Relaxed crystal structures

NaAsN2 (I-42d), relaxed in r2SCAN+rVV10:
{"group": "I-42d", "cell": {"a": 5.247, "c": 7.184}, "sites": [["Na", "4a", 0, 0, 0], ["As", "4b", 0, 0, 0.5], ["N", "8d", 0.3411, 0.25, 0.125]]}

Zn2AsBr (I-42d), relaxed in r2SCAN+rVV10:
{"group": "I-42d", "cell": {"a": 5.756, "c": 11.804}, "sites": [["Br", "4a", 0, 0, 0], ["As", "4b", 0, 0, 0.5], ["Zn", "8d", 0.3027, 0.25, 0.125]]}

Mg2AsH (I-42d), relaxed in r2SCAN:
{"group": "I-42d", "cell": {"a": 5.093, "c": 11.86}, "sites": [["H", "4a", 0, 0, 0], ["As", "4b", 0, 0, 0.5], ["Mg", "8d", 0.1869, 0.25, 0.125]]}

Zn2AsCl (I-42d), relaxed in r2SCAN+rVV10:
{"group": "I-42d", "cell": {"a": 5.579, "c": 11.737}, "sites": [["Cl", "4a", 0, 0, 0], ["As", "4b", 0, 0, 0.5], ["Zn", "8d", 0.2862, 0.25, 0.125]]}

CaGeAs2 (I-42d), relaxed in r2SCAN:
{"group": "I-42d", "cell": {"a": 6.894, "c": 8.641}, "sites": [["Ca", "4a", 0, 0, 0], ["Ge", "4b", 0, 0, 0.5], ["As", "8d", 0.3129, 0.25, 0.125]]}

CsTaAs2 (I-42d), relaxed in r2SCAN:
{"group": "I-42d", "cell": {"a": 7.548, "c": 10.702}, "sites": [["Cs", "4a", 0, 0, 0], ["Ta", "4b", 0, 0, 0.5], ["As", "8d", 0.4029, 0.25, 0.125]]}

Be2AsI (I-42d), relaxed in r2SCAN+rVV10:
{"group": "I-42d", "cell": {"a": 5.512, "c": 10.927}, "sites": [["I", "4a", 0, 0, 0], ["As", "4b", 0, 0, 0.5], ["Be", "8d", 0.3172, 0.25, 0.125]]}
